Relaxed point defects in KSiTe2 (Fmm2)

Each is one defect in a periodic cell, named by the atoms that it adds and removes. Nearby atoms may have rearranged, and its site needn't be the most stable one. Unless it was free, the lattice is the bulk crystal's, which may come from another functional.

K in place of one Si atom (K13Si11Te24, charge +3), loosely relaxed in r2SCAN:
48
Lattice="-6.9449 6.8968 0 6.9449 6.8968 0 0 6.8968 -19.2509" pbc="T T T"
K 1.878 13.504 -18.825
K -1.905 13.73 -18.464
Te 1.026 7.6 -18.348
Si 5.439 13.71 -17.91
Te 0.064 16.12 -16.747
Te 0.036 11.344 -16.623
K -3.348 10.053 -16.229
K 3.311 10.072 -15.851
Te 4.381 13.573 -15.733
Te -3.783 13.298 -14.987
Si 0.06 12.619 -14.531
Si 0.109 15.039 -14.546
K 0.149 18.66 -14.346
Te -2.078 12.131 -13.15
Te 2.061 15.72 -13.04
Te -1.727 16.032 -12.994
Te 1.683 11.771 -12.779
K 2.005 7.469 -11.717
K -2.049 7.218 -11.635
Si 1.184 13.913 -11.424
Si -1.21 14.114 -11.445
Te 0.006 4.749 -10.208
Te -0.048 9.611 -9.961
K -3.537 10.575 -9.467
Te -2.46 14.048 -9.381
K 3.493 10.621 -9.323
Te 2.332 14.026 -9.295
Si 0.043 5.816 -7.986
Si -0.008 8.267 -7.904
Te 1.962 4.994 -6.482
Te -1.82 4.998 -6.411
Te -1.923 8.909 -6.357
Te 1.973 8.939 -6.436
K -1.907 13.796 -5.766
K -4.839 6.932 -5.566
Si 1.316 6.95 -4.971
Si -1.127 6.953 -4.898
Te 0.086 11.331 -3.816
Te 0.255 2.462 -3.381
K 3.634 10.353 -3.402
K -3.289 10.341 -3.187
Te 2.705 6.924 -2.957
Te -2.385 6.852 -2.794
Si -0.08 12.479 -1.713
Si -0.271 1.067 -1.505
Te -4.92 5.301 -0.209
Te 4.705 8.799 -0.101
Te -1.821 11.619 -0.024

K in place of one Si atom (K13Si11Te24, charge -1, atomic moments summing to 1.1 μB), relaxed in r2SCAN:
48
Lattice="-6.9449 6.8968 0 6.9449 6.8968 0 0 6.8968 -19.2509" pbc="T T T"
Te -4.658 11.842 -19.211
Te -1.633 18.898 -19.213
Si 4.024 14.053 -18.449
K -2.189 14.074 -17.983
K 0.295 7.431 -16.987
Te -0.277 11.377 -16.484
Te -0.187 16.41 -16.284
K 3.269 10.71 -16.194
Te 3.814 14.169 -15.986
K -3.822 10.76 -15.898
Te -3.999 14.321 -14.946
Si -0.076 12.531 -14.336
Si -0.095 15.003 -14.3
Te 1.942 11.786 -12.878
Te -1.831 11.624 -12.668
Te -2.022 15.558 -12.677
Te 1.809 15.739 -12.727
K -2.045 6.873 -12.087
K 2.091 6.662 -11.719
Si 1.253 13.687 -11.31
Si -1.161 13.603 -11.213
Te -0.008 4.407 -10.061
Te 0.039 9.146 -10.072
K 3.513 10.19 -9.497
K -3.422 10.177 -9.417
Te 2.575 13.633 -9.244
Te -2.392 13.606 -9.101
Si 0.077 5.579 -7.907
Si 0.104 8.022 -7.898
Te 2.047 4.811 -6.467
Te 2.049 8.793 -6.412
Te -1.808 4.847 -6.349
Te -1.742 8.798 -6.293
K -4.682 6.95 -5.495
K -1.755 13.994 -5.494
Si 1.431 6.779 -4.968
Si -1.006 6.785 -4.866
Te 0.371 2.454 -3.622
Te 0.23 11.726 -3.587
Te 2.776 6.807 -2.932
K -2.95 10.262 -2.93
K 3.364 10.313 -2.918
Te -2.203 6.742 -2.733
Si 0.454 1.382 -1.375
Si 0.44 12.769 -1.329
K 0.481 5.118 -0.971
Te -1.702 2.255 -0.203
Te 2.335 2.359 -0.052

K in place of one Si atom (K13Si11Te24, charge -3), relaxed in r2SCAN:
48
Lattice="-6.9449 6.8968 0 6.9449 6.8968 0 0 6.8968 -19.2509" pbc="T T T"
Te -1.937 18.645 -19.215
Te 1.942 18.643 -19.214
Te -1.896 8.8 -19.093
Te 1.897 8.801 -19.095
K -2.014 13.898 -18.509
K 2.01 13.902 -18.504
Si -5.721 13.658 -17.683
Si 5.722 13.658 -17.682
Te -0.004 11.674 -16.573
Te 0.001 16.362 -16.49
K -3.213 10.179 -15.782
K 3.22 10.182 -15.79
Te -4.396 13.581 -15.624
Te 4.393 13.584 -15.627
Si -0.007 12.846 -14.404
Si 0.003 15.272 -14.295
Te 1.894 12.047 -12.932
Te -1.915 12.067 -12.933
Te -1.962 15.988 -12.805
Te 1.974 15.972 -12.809
K -1.911 6.374 -11.932
K 1.894 6.422 -11.929
Te -0.061 9.038 -11.518
Si 1.226 13.946 -11.375
Si -1.226 13.955 -11.374
Te 0.02 4.115 -9.82
K -3.526 10.141 -9.365
K 3.572 10.154 -9.318
Te -2.392 13.634 -9.244
Te 2.393 13.632 -9.246
K 0.013 9.166 -8.326
Si 0.012 5.801 -7.92
Te -1.905 4.968 -6.26
Te 1.913 4.97 -6.245
Te -2.334 9.088 -6.013
Te 2.355 9.105 -6.01
K -2.094 13.663 -5.47
K 2.105 13.66 -5.47
Si -1.218 7.075 -4.966
Si 1.239 7.089 -4.964
Te -0.005 2.279 -3.593
Te 0.005 11.39 -3.616
K -3.549 10.259 -3.061
K 3.563 10.26 -3.048
Te -2.275 6.8 -2.708
Te 2.279 6.803 -2.7
Si 0.003 12.516 -1.468
Si 0 1.16 -1.433

K in place of one Si atom (K13Si11Te24, charge +2, atomic moments summing to 0.6 μB), relaxed in r2SCAN:
48
Lattice="-6.9449 6.8968 0 6.9449 6.8968 0 0 6.8968 -19.2509" pbc="T T T"
Te -1.777 18.507 -19.201
K 1.9 13.529 -18.851
K -2.031 13.716 -18.495
Te 1.076 7.553 -18.033
Si 5.54 13.7 -17.804
Te 0.018 16.106 -16.783
Te -0.004 11.39 -16.647
K -3.392 10.048 -16.348
K 3.264 10.079 -15.985
Te 4.347 13.565 -15.677
Te -3.814 13.32 -15.124
Si -0.005 12.657 -14.562
Si 0.046 15.07 -14.568
K 0.129 18.664 -14.432
Te -2.15 12.176 -13.186
Te 1.996 15.767 -13.057
Te -1.819 16.064 -13.036
Te 1.635 11.827 -12.817
K 1.969 7.459 -11.8
K -2.123 7.197 -11.736
Si 1.122 13.951 -11.455
Si -1.277 14.143 -11.491
Te -0.029 4.769 -10.236
Te -0.075 9.587 -10.032
K -3.554 10.575 -9.493
K 3.459 10.645 -9.372
Te -2.515 14.069 -9.414
Te 2.275 14.036 -9.318
Si 0.02 5.834 -8.011
Si -0.002 8.285 -7.944
Te 1.929 4.984 -6.513
Te 1.987 8.955 -6.487
Te -1.847 5.038 -6.433
Te -1.899 8.971 -6.392
K -1.898 13.795 -5.716
K -4.82 7.003 -5.444
Si 1.323 6.97 -5.018
Si -1.112 7.002 -4.939
Te 0.096 11.396 -3.769
K 3.635 10.384 -3.274
Te 0.429 2.412 -3.139
K -3.189 10.388 -3.065
Te 2.701 6.954 -3.004
Te -2.308 6.879 -2.815
Si 0.119 12.371 -1.544
Si -0.046 0.946 -1.278
Te -4.756 4.879 -0.237
Te 4.791 8.689 -0.101

K in place of one Te atom (K13Si12Te23, charge +1), relaxed in r2SCAN:
48
Lattice="-6.9449 6.8968 0 6.9449 6.8968 0 0 6.8968 -19.2509" pbc="T T T"
Te 4.681 11.675 -19.079
K -1.765 14.635 -18.665
Si -5.999 13.944 -18.569
K 2.071 14.379 -18.143
Si 5.619 13.788 -17.806
Te -4.629 14.995 -16.875
Te -0.105 11.982 -16.618
Te 0.139 16.587 -16.241
K -3.473 10.961 -15.998
K 3.778 10.877 -15.622
Te 4.599 14.218 -15.625
Si 0.019 12.824 -14.319
Si 0.112 15.254 -14.187
Te 1.858 11.849 -12.8
Te -1.919 12.009 -12.843
Te 2.097 15.794 -12.695
Te -1.847 15.917 -12.688
K -1.967 6.744 -11.889
K 2.104 6.9 -11.788
Si 1.284 13.825 -11.264
Si -1.157 13.894 -11.26
Te 0.109 4.367 -10.021
Te 0.06 9.089 -9.884
K -3.348 10.301 -9.427
K 3.506 10.298 -9.333
Te -2.397 13.775 -9.161
Te 2.554 13.751 -9.179
Si 0.109 5.385 -7.813
Si 0.033 7.823 -7.783
Te -1.761 4.48 -6.283
Te 2.052 4.663 -6.294
Te -1.967 8.403 -6.312
Te 1.902 8.59 -6.197
K 2.044 13.219 -5.579
K -1.97 13.631 -5.502
Si -1.195 6.481 -4.798
Si 1.233 6.557 -4.775
Te -0.2 11 -3.671
Te 0.298 1.936 -3.49
K -3.355 9.846 -3.372
K 3.289 9.924 -3.034
Te -2.467 6.374 -2.703
Te 2.45 6.431 -2.641
Si -0.364 12.162 -1.531
Si -0.102 0.736 -1.384
K 1.091 3.798 -0.381
Te -1.95 1.97 -0.093
Te 1.75 11.674 -0.14

K in place of one Te atom (K13Si12Te23, charge -1), relaxed in r2SCAN:
48
Lattice="-6.9449 6.8968 0 6.9449 6.8968 0 0 6.8968 -19.2509" pbc="T T T"
Te 1.712 18.75 -19.206
K -2.245 13.935 -18.499
K 1.758 13.991 -18.334
Si -5.927 13.877 -17.811
Si 5.538 13.955 -17.837
Te -0.529 11.697 -16.403
Te -0.197 16.261 -16.372
K 3.285 10.482 -16.14
Te 4.24 13.957 -15.773
Te -4.724 14.006 -15.697
K -3.768 10.457 -15.595
Si -0.363 12.844 -14.22
Si -0.492 15.275 -14.109
Te 1.889 12.128 -13.287
Te 4.425 9.404 -13.01
Te 1.535 15.949 -12.651
K 5.197 12.843 -12.567
K 2.391 6.777 -12.28
Te -1.774 11.767 -12.347
Si 1.376 13.748 -11.34
Si -0.943 13.609 -10.592
K 1.063 10.536 -10.326
Te 0.53 4.903 -10.071
Te 3.22 13.503 -9.69
K 5.005 9.553 -9.345
K -3.387 10.117 -9.341
Te -0.899 12.385 -8.337
Si 0.04 8.362 -7.983
Si 0.095 5.94 -7.859
Te -1.934 4.994 -6.569
Te 1.865 4.916 -6.316
Te 2.003 8.828 -6.33
Te -1.881 8.931 -6.317
K 1.844 13.504 -6.094
K 4.753 6.731 -5.372
Si -1.294 6.884 -4.946
Si 1.144 6.88 -4.857
Te -0.129 2.289 -3.809
Te -0.151 11.369 -3.621
K -3.627 10.183 -3.176
K 3.289 10.227 -3.143
Te -2.648 6.738 -2.908
Te 2.3 6.767 -2.7
Si -0.153 1.264 -1.594
Si -0.173 12.609 -1.519
Te 1.771 2.029 -0.057
Te -2.023 2.148 -0.061
Te 4.799 5.076 -0.017

Si in place of one K atom (K11Si13Te24, charge +1), relaxed in r2SCAN:
48
Lattice="-6.9449 6.8968 0 6.9449 6.8968 0 0 6.8968 -19.2509" pbc="T T T"
Te -1.735 8.847 -19.197
Te -4.831 11.766 -19.221
Te -4.798 15.748 -19.216
Te -1.764 18.722 -19.2
K 1.749 13.737 -18.882
Si -5.533 13.761 -17.843
Si 5.901 13.778 -17.741
Si -2.035 13.734 -17.462
Te -0.517 15.773 -16.552
Te -0.518 11.704 -16.522
K -3.731 10.099 -16.042
K 3.24 10.525 -16.024
Te -4.124 13.752 -15.748
Te 4.647 13.776 -15.632
Si -0.248 12.553 -14.193
Si -0.243 14.966 -14.209
Te 1.778 11.782 -12.881
Te 1.779 15.75 -12.9
Te -2.125 11.789 -12.694
Te -2.11 15.755 -12.709
K -2.066 6.902 -11.953
K 1.947 6.897 -11.8
Si 1.13 13.775 -11.361
Si -1.318 13.776 -11.247
Te -0.021 4.517 -10.07
Te -0.02 9.269 -10.065
K -3.469 10.331 -9.341
K 3.478 10.356 -9.343
Te 2.447 13.793 -9.32
Te -2.516 13.788 -9.141
Si 0.026 5.666 -7.903
Si 0.023 8.113 -7.902
Te -1.871 4.923 -6.353
Te 1.962 4.92 -6.399
Te -1.88 8.847 -6.359
Te 1.953 8.87 -6.399
K -1.875 13.8 -5.583
K -4.798 6.891 -5.532
Si 1.292 6.894 -4.923
Si -1.149 6.889 -4.849
Te 0.206 2.353 -3.638
Te 0.197 11.421 -3.649
K -3.232 10.317 -3.103
K 3.718 10.375 -3.082
Te 2.706 6.898 -2.922
Te -2.282 6.897 -2.708
Si 0.194 1.213 -1.483
Si 0.176 12.545 -1.487

Si in place of one K atom (K11Si13Te24, charge -1), loosely relaxed in r2SCAN:
48
Lattice="-6.9449 6.8968 0 6.9449 6.8968 0 0 6.8968 -19.2509" pbc="T T T"
Te -4.77 15.349 -19.186
Te -1.778 8.76 -19.129
K 1.385 14.172 -18.806
Si -5.699 13.4 -17.817
Si 5.746 13.569 -17.772
Si -2.196 13.823 -16.729
Te -0.488 11.679 -16.545
Te 0.129 16.409 -16.393
K 3.467 10.19 -16.168
Te 4.493 13.49 -15.677
K -3.447 9.895 -15.593
Te -4.547 13.254 -15.589
Si -0.936 14.766 -14.916
Si -0.096 12.677 -14.274
Te 1.972 12.02 -12.947
Te -1.988 15.832 -12.821
Te -1.873 11.818 -12.662
Te 2.15 16.083 -12.479
K -2.042 6.997 -11.951
K 2.082 6.799 -11.864
Si 1.313 14.042 -11.385
Si -1.119 13.9 -11.338
Te 0.04 9.256 -10.11
Te -0.003 4.571 -10.038
K 3.497 10.329 -9.564
K -3.489 10.257 -9.439
Te 2.403 13.629 -9.199
Te -2.381 13.828 -9.224
Si 0.029 5.718 -7.893
Si 0.052 8.157 -7.933
Te 2 5.013 -6.393
Te -1.853 8.912 -6.386
Te 1.98 8.955 -6.446
Te -1.835 4.977 -6.297
K -1.902 13.906 -5.687
K -4.801 6.909 -5.613
Si -1.119 6.979 -4.853
Si 1.321 7.006 -4.935
Te 0.061 11.429 -3.779
Te 0.187 2.295 -3.539
K -3.379 10.385 -3.156
K 3.772 10.47 -3.009
Te 2.679 7.012 -2.895
Te -2.27 7.022 -2.713
Si -0.011 12.436 -1.553
Si 0.133 1.079 -1.406
Te 1.842 11.444 -0.069
Te -2.024 11.759 -0.113

Si in place of one K atom (K11Si13Te24, charge -3), loosely relaxed in r2SCAN:
48
Lattice="-6.9449 6.8968 0 6.9449 6.8968 0 0 6.8968 -19.2509" pbc="T T T"
Te 1.661 9.08 -19.183
Te -4.798 12.017 -19.229
Te 4.777 15.396 -19.155
Te -1.708 18.293 -19.156
K 2.081 12.949 -18.217
K -2.109 14.626 -18.05
Si 5.76 13.47 -17.764
Si -5.759 13.89 -17.748
Te -0.637 11.644 -16.556
Te 0.75 15.872 -16.616
Si 3.597 10.595 -15.682
Te 4.581 13.177 -15.598
Te -4.646 14.193 -15.609
K -3.678 10.778 -15.318
Si -0.054 12.614 -14.36
Si 0.105 15.032 -14.383
Te -2.083 16.205 -13.607
Te 2.161 11.572 -13.478
Te -1.771 11.941 -12.594
Te 1.85 15.711 -12.644
K -2.171 6.837 -11.992
K 2.244 7.065 -12.006
Si 1.164 13.556 -11.217
Si -1.162 14.134 -11.215
Te 0.037 4.57 -10.108
Te -0.005 9.249 -10.101
K 3.497 10.359 -9.939
K -3.464 10.367 -9.604
Te -2.571 13.819 -9.118
Te 2.6 13.792 -9.138
Si -0.008 5.673 -7.923
Si 0.021 8.105 -7.932
Te -1.93 4.942 -6.383
Te 1.891 4.857 -6.351
Te 1.932 8.825 -6.379
Te -1.885 8.915 -6.377
K -4.921 6.96 -5.644
K -2.05 13.699 -5.648
Si -1.222 6.915 -4.914
Si 1.204 6.862 -4.906
Te 0.076 11.437 -3.672
Te -0.156 2.291 -3.627
K -3.505 10.334 -2.975
K 3.452 10.342 -2.998
Te -2.485 6.894 -2.813
Te 2.461 6.892 -2.799
Si 0.083 12.516 -1.45
Si -0.137 1.135 -1.442

Si in place of one K atom (K11Si13Te24, charge -2, atomic moments summing to 0.5 μB), loosely relaxed in r2SCAN:
48
Lattice="-6.9449 6.8968 0 6.9449 6.8968 0 0 6.8968 -19.2509" pbc="T T T"
Te -1.947 8.847 -19.159
Te -4.913 15.225 -19.107
K 1.521 14.251 -18.779
Si -5.765 13.194 -17.762
Si 5.719 13.569 -17.796
Si -2.17 13.824 -16.703
Te -0.419 11.739 -16.564
Te 0.204 16.455 -16.355
K 3.513 10.122 -16.324
K -3.341 9.864 -15.675
Te 4.478 13.422 -15.67
Te -4.45 13.201 -15.549
Si -0.902 14.825 -14.919
Si -0.061 12.73 -14.285
Te 1.99 12.05 -12.919
Te -1.989 15.857 -12.811
Te -1.829 11.856 -12.662
Te -4.745 9.206 -12.489
K -2.033 6.993 -12.003
K 2.13 6.798 -11.911
Si 1.328 14.073 -11.392
Si -1.099 13.935 -11.343
Te 0.049 9.263 -10.124
Te -0.006 4.589 -10.047
K 3.494 10.354 -9.595
K -3.471 10.272 -9.43
Te 2.421 13.663 -9.203
Te -2.376 13.864 -9.231
Si 0.02 5.729 -7.896
Si 0.05 8.161 -7.942
Te 1.984 8.952 -6.46
Te 1.976 5.004 -6.397
Te -1.859 8.921 -6.407
Te -1.858 4.991 -6.315
K 5.039 7.018 -5.607
K -4.819 6.905 -5.525
Si -1.134 6.991 -4.867
Si 1.307 7.007 -4.943
Te 0.01 11.461 -3.769
Te 0.196 2.28 -3.522
K -3.402 10.388 -3.098
K 3.794 10.453 -2.954
Te 2.663 7.009 -2.915
Te -2.294 7.025 -2.735
Si -0.065 12.428 -1.503
Si -0.005 1.054 -1.362
Te 1.857 11.312 -0.153
Te -2.105 11.737 -0.108

Si in place of one Te atom (K12Si13Te23, charge +2), loosely relaxed in r2SCAN:
48
Lattice="-6.9449 6.8968 0 6.9449 6.8968 0 0 6.8968 -19.2509" pbc="T T T"
Te 1.83 18.556 -19.167
Te -2.004 18.663 -19.226
Te -1.905 8.807 -19.123
Te -4.998 15.588 -19.113
K 2.027 13.801 -18.512
K -1.987 13.594 -18.348
Si -5.767 13.622 -17.681
Si 5.673 13.678 -17.697
Te 0.157 16.138 -16.512
Te 0.19 11.481 -16.29
K 3.467 10.134 -16.072
K -3.088 10.182 -15.877
Te -4.39 13.581 -15.615
Te 4.387 13.619 -15.619
Si 0.251 15.103 -14.299
Si 0.287 12.665 -14.16
K -0.073 18.758 -14.096
Te 2.198 16.051 -12.864
Te -1.651 15.935 -12.777
Te 2.288 12.064 -12.644
Te -1.569 12.016 -12.508
K 2.283 7.43 -12.078
Si 1.583 14.129 -11.349
Si -0.881 14.084 -11.196
Te -0.493 5.401 -10.146
Si -1.584 7.835 -10.147
K -3.513 10.962 -9.465
K 3.367 10.709 -9.382
Te -4.093 7.411 -9.177
Te -2.21 14.276 -9.131
Si -0.747 7.963 -7.85
Si -0.415 5.637 -7.612
Te 1.414 8.861 -6.831
Te 1.653 4.873 -6.386
Te -2.284 4.778 -6.151
Te -2.376 8.864 -6.133
K 4.81 7.019 -5.469
K 1.818 13.749 -5.288
Si 0.974 6.992 -5.069
Si -1.461 6.88 -4.79
Te -0.12 11.36 -3.646
Te -0.047 2.363 -3.519
Te 2.289 7.109 -3.022
K 3.461 10.422 -2.858
K -3.622 10.47 -2.943
Te -2.565 6.95 -2.628
Si -0.052 12.479 -1.473
Si 0 1.135 -1.408

Si in place of one Te atom (K12Si13Te23, charge -2), relaxed in r2SCAN:
48
Lattice="-6.9449 6.8968 0 6.9449 6.8968 0 0 6.8968 -19.2509" pbc="T T T"
Te 1.765 18.37 -19.18
Te -1.703 8.877 -19.133
K 2.175 13.878 -18.496
K -1.948 13.708 -18.25
Si -5.578 13.698 -17.958
Si 5.88 13.705 -17.769
Te 0.147 11.416 -16.504
Te 0.154 16.123 -16.488
K 3.521 10.171 -16.334
K -3.279 10.221 -15.982
Te -4.427 13.635 -15.735
Te 4.59 13.623 -15.658
Si 0.108 12.551 -14.335
Si 0.075 14.989 -14.327
Te -1.83 11.779 -12.838
Te 2.011 11.821 -12.784
Te -1.887 15.724 -12.845
Te 1.958 15.763 -12.762
K 2.034 6.876 -12.156
K -2.011 6.911 -12.054
Si -1.19 13.764 -11.352
Si 1.25 13.775 -11.299
Te 0.01 4.588 -10.108
Te -0.081 9.222 -10.119
K -3.514 10.317 -9.359
K 3.47 10.347 -9.422
Te -2.512 13.765 -9.295
Te 2.466 13.777 -9.18
Si -0.027 5.698 -7.904
Si -0.098 8.129 -7.906
Te 1.841 8.953 -6.468
Te -1.886 4.863 -6.401
Te 1.947 5.017 -6.412
Te -1.999 8.811 -6.353
K 4.871 7.022 -5.538
K -4.889 6.93 -5.304
Si 1.1 6.994 -4.956
Si -1.341 6.845 -4.727
Te -0.068 11.393 -3.733
Te -0.092 2.331 -3.611
K -3.708 10.625 -3.059
Te 2.402 7.118 -2.862
K 3.562 10.589 -2.837
Te -3.355 7.401 -2.032
Si 0.022 12.525 -1.55
Si 0.271 1.168 -1.428
Si -4.802 8.565 -0.153
Te 4.955 4.95 -0.052

Si in place of one Te atom (K12Si13Te23, charge +1, atomic moments summing to 0.4 μB), loosely relaxed in r2SCAN:
48
Lattice="-6.9449 6.8968 0 6.9449 6.8968 0 0 6.8968 -19.2509" pbc="T T T"
Te 1.837 18.604 -19.184
Te -1.969 18.65 -19.224
Te -1.939 8.81 -19.114
Te 1.9 8.751 -19.098
K 1.995 13.76 -18.489
K -2.028 13.643 -18.4
Si -5.783 13.652 -17.683
Si 5.658 13.679 -17.699
Te 0.046 16.136 -16.508
Te 0.069 11.465 -16.307
K 3.381 10.165 -16.022
K -3.19 10.176 -15.845
Te -4.452 13.592 -15.588
Te 4.358 13.619 -15.623
Si 0.085 15.062 -14.307
Si 0.083 12.631 -14.157
K 6.819 11.842 -13.989
Te 2.049 15.921 -12.88
Te -1.838 15.917 -12.825
Te 2.075 12.002 -12.661
Te -1.844 12.028 -12.573
K 1.952 7.673 -11.951
Si 1.413 14.047 -11.295
Si -1.063 14.054 -11.226
Te -0.253 5.248 -10.122
Si -1.383 7.714 -10.134
K -3.578 10.872 -9.501
K 3.495 10.708 -9.352
Te -4.016 7.319 -9.284
Te -2.384 14.231 -9.16
Si -0.373 8.058 -7.933
Si -0.171 5.731 -7.634
Te 1.754 8.894 -6.495
Te 1.821 4.878 -6.303
Te -2.091 4.87 -6.221
Te -2.085 8.918 -6.231
K -5.012 6.967 -5.451
K 4.804 7.028 -5.486
Si 1.119 6.973 -4.935
Si -1.326 6.935 -4.815
Te -0.067 11.464 -3.675
Te -0.041 2.386 -3.529
K -3.553 10.405 -2.989
K 3.404 10.38 -3.004
Te 2.392 6.986 -2.846
Te -2.544 6.93 -2.703
Si -0.045 12.532 -1.482
Si -0.029 1.18 -1.41

Te in place of one K atom (K11Si12Te25, charge +1), loosely relaxed in r2SCAN:
48
Lattice="-6.9449 6.8968 0 6.9449 6.8968 0 0 6.8968 -19.2509" pbc="T T T"
Te -4.788 12.067 -19.178
Te 4.774 15.449 -19.199
K 2.113 12.98 -18.76
K -2.092 14.447 -18.746
Si 5.729 13.554 -17.786
Si -5.74 13.975 -17.793
Te 0.342 11.304 -16.304
Te -0.554 16.368 -16.271
Te 3.492 10.254 -15.987
K -3.043 10.089 -15.846
Te 4.372 13.288 -15.709
Te -4.368 14.27 -15.713
Si 0.082 12.6 -14.2
Si -0.222 15.042 -14.167
Te 1.743 15.939 -12.82
Te -1.808 11.717 -12.735
Te 2.04 12.015 -12.718
Te -2.138 15.626 -12.646
K 2.006 6.712 -11.877
K -2.011 6.988 -11.875
Si -1.222 13.736 -11.2
Si 1.21 13.92 -11.248
Te 0.043 9.248 -10.07
Te -0.048 4.483 -10.047
K 3.443 10.355 -9.455
K -3.453 10.355 -9.338
Te 2.512 13.886 -9.189
Te -2.505 13.74 -9.132
Si -0.051 5.654 -7.9
Si 0.039 8.101 -7.908
Te 1.825 4.823 -6.354
Te -1.999 4.984 -6.385
Te 1.985 8.774 -6.389
Te -1.842 8.935 -6.364
K -4.954 7 -5.626
K -2.006 13.674 -5.589
Si 1.211 6.838 -4.909
Si -1.227 6.926 -4.911
Te -0.12 2.34 -3.684
Te 0.12 11.415 -3.689
K 3.472 10.336 -3.183
K -3.476 10.334 -3.146
Te -2.541 6.88 -2.852
Te 2.518 6.896 -2.844
Si -0.162 1.18 -1.541
Si 0.167 12.562 -1.54
Te 1.607 2.204 -0.018
Te -1.61 11.531 -0.029

Te in place of one K atom (K11Si12Te25, charge -1), relaxed in r2SCAN:
48
Lattice="-6.9449 6.8968 0 6.9449 6.8968 0 0 6.8968 -19.2509" pbc="T T T"
Te 1.579 9.173 -19.184
Te 4.738 15.446 -19.168
Te -1.634 18.415 -19.203
Te -4.779 12.134 -19.136
K 2.048 13.077 -18.333
K -2.092 14.606 -18.237
Si 5.717 13.553 -17.735
Si -5.783 14.029 -17.735
Te -0.54 11.7 -16.583
Te 0.483 16.087 -16.503
Te 3.375 10.277 -15.915
K -3.262 9.92 -15.676
Te 4.455 13.217 -15.638
Te -4.534 14.389 -15.615
Si -0.074 12.623 -14.381
Si 0.067 15.035 -14.348
Te 1.968 11.818 -13.011
Te -1.975 15.737 -12.924
Te -1.883 11.797 -12.756
Te 1.884 15.783 -12.695
K -2.065 6.821 -11.999
K 2.074 6.831 -11.997
Si 1.215 13.691 -11.358
Si -1.194 13.828 -11.339
Te 0.022 4.51 -10.062
Te -0.004 9.206 -10.106
K 3.486 10.281 -9.684
K -3.47 10.284 -9.488
Te 2.494 13.653 -9.248
Te -2.481 13.798 -9.234
Si -0.021 5.662 -7.906
Si 0.026 8.103 -7.923
Te 1.879 4.873 -6.365
Te -1.955 4.962 -6.378
Te 1.957 8.822 -6.397
Te -1.865 8.915 -6.379
K -4.925 6.972 -5.606
K -2.015 13.706 -5.602
Si -1.219 6.923 -4.896
Si 1.22 6.873 -4.901
Te -0.128 2.316 -3.635
Te 0.12 11.459 -3.632
K -3.498 10.343 -2.97
K 3.47 10.356 -2.994
Te -2.473 6.907 -2.797
Te 2.481 6.901 -2.808
Si -0.163 1.192 -1.451
Si 0.141 12.58 -1.445

Te in place of one K atom (K11Si12Te25, charge -3), relaxed in r2SCAN:
48
Lattice="-6.9449 6.8968 0 6.9449 6.8968 0 0 6.8968 -19.2509" pbc="T T T"
Te -4.844 12.05 -19.24
Te 4.848 15.542 -19.236
Te 1.803 9.164 -18.808
Te -1.787 18.43 -18.834
K 2.243 13.24 -17.882
K -2.238 14.355 -17.866
Si 5.758 13.744 -17.645
Si -5.751 13.844 -17.642
Te -0.45 11.595 -16.614
Te 0.452 16.001 -16.619
Te 3.454 10.35 -16.265
K -3.469 10.334 -15.911
Te -4.762 13.463 -15.467
Te 4.764 14.099 -15.469
Si -0.079 12.589 -14.442
Si 0.084 15.007 -14.445
Te 2.017 11.805 -13.16
Te -2.009 15.786 -13.153
Te -1.898 11.813 -12.787
Te 1.906 15.779 -12.792
K -2.059 6.842 -12.099
K 2.054 6.978 -12.103
Si 1.214 13.684 -11.476
Si -1.208 13.912 -11.475
Te 0.03 4.562 -10.155
Te -0.034 9.243 -10.149
K 3.467 10.355 -9.917
K -3.475 10.356 -9.628
Te 2.461 13.699 -9.319
Te -2.465 13.909 -9.324
Si -0.01 5.678 -7.975
Si 0.008 8.116 -7.974
Te -1.944 4.951 -6.458
Te 1.944 8.839 -6.459
Te 1.889 4.885 -6.445
Te -1.89 8.904 -6.44
K -4.942 6.921 -5.498
K -2.013 13.761 -5.501
Si -1.22 6.91 -4.959
Si 1.221 6.878 -4.962
Te 0.026 2.332 -3.582
Te -0.023 11.442 -3.578
Te -2.451 6.865 -2.85
Te 2.451 6.915 -2.853
K 3.474 10.337 -2.898
K -3.484 10.336 -2.584
Si 0.051 1.206 -1.338
Si -0.043 12.588 -1.345

Te in place of one K atom (K11Si12Te25, charge -2, atomic moments summing to 0.5 μB), relaxed in r2SCAN:
48
Lattice="-6.9449 6.8968 0 6.9449 6.8968 0 0 6.8968 -19.2509" pbc="T T T"
Te -4.813 12.078 -19.221
Te 4.813 15.504 -19.217
Te 1.684 9.124 -19.08
Te -1.692 18.458 -19.082
K 2.161 13.077 -18.125
K -2.162 14.519 -18.114
Si 5.751 13.67 -17.681
Si -5.751 13.909 -17.681
Te -0.492 11.613 -16.581
Te 0.497 15.977 -16.584
Te 3.474 10.347 -15.945
K -3.471 10.344 -15.687
Te 4.573 13.704 -15.567
Te -4.576 13.869 -15.565
Si -0.056 12.591 -14.401
Si 0.062 15.005 -14.402
Te 2.028 11.826 -13.074
Te -2.024 15.766 -13.077
Te -1.88 11.841 -12.739
Te 1.89 15.758 -12.744
K -2.063 6.905 -12.066
K 2.072 6.893 -12.07
Si 1.205 13.683 -11.395
Si -1.197 13.919 -11.394
Te 0.007 4.556 -10.11
Te -0.007 9.237 -10.108
K 3.467 10.348 -9.822
K -3.467 10.355 -9.559
Te 2.497 13.725 -9.277
Te -2.494 13.882 -9.279
Si -0.023 5.676 -7.937
Si 0.022 8.116 -7.934
Te 1.883 4.887 -6.403
Te -1.962 4.967 -6.415
Te 1.967 8.818 -6.414
Te -1.888 8.901 -6.403
K -4.926 6.961 -5.587
K -2.025 13.731 -5.587
Si -1.222 6.916 -4.917
Si 1.219 6.872 -4.917
Te -0.078 2.328 -3.614
Te 0.076 11.464 -3.62
K 3.473 10.348 -2.943
Te -2.48 6.891 -2.823
Te 2.478 6.903 -2.823
K -3.475 10.345 -2.808
Si -0.067 1.205 -1.413
Si 0.064 12.58 -1.414
